Relaxed structures from a DFT study of the gas-phase silylation Al(CH3CH(CH3)O)(CH3)2 + SiH4 → Al(SiH3)(CH3)2 + CH3CH(CH3)OH

They can include metastable forms and fragments. Learned potentials proposed many of the starting structures.

The products' complex (1 Al, 5 C, 17 H, 1 O and 1 Si atoms, singlet), relaxed in ωB97X-D3(BJ):
25
pbc="F F F"
Al 1.167 0.917 -0.171
C 1.678 1.011 1.727
H 0.811 0.97 2.41
H 2.362 0.192 2.011
H 2.201 1.958 1.95
C 2.521 0.537 -1.55
H 2.081 0.286 -2.532
H 3.163 1.42 -1.721
H 3.195 -0.29 -1.264
C -2.169 -1.068 -0.598
H -2.173 -0.143 -1.194
H -2.051 -1.932 -1.275
H -3.147 -1.162 -0.103
C -1.062 -1.043 0.441
H -1.174 -0.155 1.082
C -0.977 -2.295 1.296
H -0.141 -2.222 2.006
H -1.91 -2.427 1.865
H -0.83 -3.19 0.668
O 0.226 -0.829 -0.215
Si -0.664 2.43 -0.829
H -0.305 3.881 -0.868
H -1.852 2.351 0.088
H 0.288 -1.331 -1.038
H -1.236 2.132 -2.185
